Relaxed crystal structures

ZnSb2F8 (C2/m), relaxed in HSE06+D3:
{"group": "C2/m", "cell": {"a": 9.341, "b": 6.95, "c": 5.12, "beta": 107.51}, "sites": [["Zn", "2a", 0, 0, 0], ["Sb", "4i", 0.3354, 0, 0.6934], ["F", "4i", 0.1317, 0, 0.7365], ["F", "4i", 0.3942, 0, 0.0986], ["F", "8j", 0.1402, 0.1999, 0.2292]]}

KZnF3 (Pm-3m), relaxed in HSE06+D3:
{"group": "Pm-3m", "cell": {"a": 4.041}, "sites": [["K", "1a", 0, 0, 0], ["Zn", "1b", 0.5, 0.5, 0.5], ["F", "3c", 0, 0.5, 0.5]]}

NaZnF3 (Pnma), relaxed in HSE06+D3:
{"group": "Pnma", "cell": {"a": 5.573, "b": 7.705, "c": 5.348}, "sites": [["Na", "4c", 0.0612, 0.25, 0.9823], ["Zn", "4b", 0, 0, 0.5], ["F", "4c", 0.4589, 0.25, 0.1105], ["F", "8d", 0.3011, 0.0576, 0.6944]]}

KZnHF2 (P4/mmm), relaxed in HSE06+D3:
{"group": "P4/mmm", "cell": {"a": 4.228, "c": 3.457}, "sites": [["K", "1d", 0.5, 0.5, 0.5], ["Zn", "1a", 0, 0, 0], ["H", "1b", 0, 0, 0.5], ["F", "2f", 0, 0.5, 0]]}

Hg2ZnF4 (C2/c), relaxed in r2SCAN+rVV10:
{"group": "C2/c", "cell": {"a": 9.26, "b": 10.173, "c": 5.148, "beta": 116.95}, "sites": [["Zn", "4e", 0, 0.0795, 0.25], ["Hg", "8f", 0.3576, 0.1224, 0.2262], ["F", "8f", 0.1426, 0.2127, 0.2074], ["F", "8f", 0.1455, 0.0546, 0.6885]]}

ZnH(BF4) (C2/c), relaxed in HSE06+D3:
{"group": "C2/c", "cell": {"a": 6.81, "b": 8.503, "c": 6.136, "beta": 112.15}, "sites": [["Zn", "4b", 0, 0.5, 0], ["H", "4e", 0, 0.5633, 0.25], ["B", "4e", 0, 0.1573, 0.25], ["F", "8f", 0.1612, 0.0629, 0.4016], ["F", "8f", 0.0818, 0.2528, 0.1187]]}

Zn2H3(BF4) (C2), relaxed in HSE06+D3:
{"group": "C2", "cell": {"a": 9.429, "b": 4.879, "c": 5.474, "beta": 99.93}, "sites": [["Zn", "4c", 0.1622, 0, 0.9457], ["H", "2a", 0, 0.0292, 0], ["H", "4c", 0.2386, 0.2815, -0.1286], ["B", "2b", 0, 0.6368, 0.5], ["F", "4c", 0.1176, 0.8135, 0.5992], ["F", "4c", 0.9605, 0.4838, 0.6861]]}

Zn2BeH2F4 (C2), relaxed in r2SCAN:
{"group": "C2", "cell": {"a": 8.199, "b": 4.953, "c": 5.301, "beta": 86.48}, "sites": [["Zn", "4c", 0.281, 0.29, 0.6264], ["H", "4c", 0.331, 0.596, 0.5395], ["Be", "2a", 0, 0.4768, 0], ["F", "4c", 0.1545, 0.3033, 0.952], ["F", "4c", 0.9815, 0.655, 0.7605]]}

Zn2SiH2F6 (Cmce), relaxed in HSE06+D3:
{"group": "Cmce", "cell": {"a": 10.371, "b": 9.431, "c": 5.66}, "sites": [["Si", "4a", 0, 0, 0], ["Zn", "8e", 0.25, 0.174, 0.25], ["H", "8c", 0.25, 0.25, 0], ["F", "16g", 0.1173, 1.023, 0.2121], ["F", "8f", 0, 0.1707, -0.0546]]}

Zn2H2(BF4)F (Cm), relaxed in r2SCAN:
{"group": "Cm", "cell": {"a": 5.716, "b": 8.048, "c": 5.418, "beta": 105.24}, "sites": [["Zn", "4b", 0, 0.2054, 0], ["B", "2a", 0.3663, 0, 0.5071], ["H", "4b", 0.2667, 0.2814, 0.1171], ["F", "2a", 0.1288, 0, 0.3445], ["F", "2a", 0.5321, 0, 0.365], ["F", "2a", 0.9732, 0, 0.8186], ["F", "4b", 0.3939, 0.1436, 0.6636]]}

Zn2H3(BF4) (Cm), relaxed in HSE06+D3:
{"group": "Cm", "cell": {"a": 5.573, "b": 7.722, "c": 5.679, "beta": 104.73}, "sites": [["Zn", "4b", 0, 0.184, 0], ["B", "2a", 0.3733, 0, 0.5319], ["H", "4b", 0.2642, 0.2801, 0.1169], ["H", "2a", 0.9866, 0, 0.8483], ["F", "2a", 0.1354, 0, 0.3722], ["F", "2a", 0.5528, 0, 0.4082], ["F", "4b", 0.3934, 0.1485, 0.6811]]}

Zn2H3(BF4) (Pmn21), relaxed in r2SCAN+rVV10:
{"group": "Pmn2_1", "cell": {"a": 7.439, "b": 6.761, "c": 4.646}, "sites": [["Zn", "4b", 0.1874, 0.9077, 0], ["H", "4b", 0.2014, 0.9084, 0.6521], ["H", "2a", 0, 0.8447, 0.1556], ["B", "2a", 0, 0.4107, 0.5197], ["F", "4b", 0.1552, 0.3163, 0.6477], ["F", "2a", 0, 0.3739, 0.2304], ["F", "2a", 0, 0.6054, 0.5945]]}

Zn2H3(BF4) (Pmn21), relaxed in HSE06+D3:
{"group": "Pmn2_1", "cell": {"a": 7.549, "b": 6.727, "c": 4.863}, "sites": [["Zn", "4b", 0.1846, 0.9142, 0], ["H", "4b", 0.1812, 0.9318, 0.6633], ["H", "2a", 0, 0.8537, 0.1626], ["B", "2a", 0, 0.3824, 0.6946], ["F", "4b", 0.1521, 0.3358, 0.534], ["F", "2a", 0, 0.2639, 0.9277], ["F", "2a", 0, 0.5802, 0.7535]]}

Zn2BeH2F4 (C2), relaxed in HSE06+D3:
{"group": "C2", "cell": {"a": 8.252, "b": 4.924, "c": 5.337, "beta": 87.92}, "sites": [["Zn", "4c", 0.2782, 0.29, 0.6339], ["H", "4c", 0.33, 0.5972, 0.5469], ["Be", "2a", 0, 0.4632, 0], ["F", "4c", 0.1516, 0.2877, 0.9503], ["F", "4c", 0.9775, 0.642, 0.7639]]}
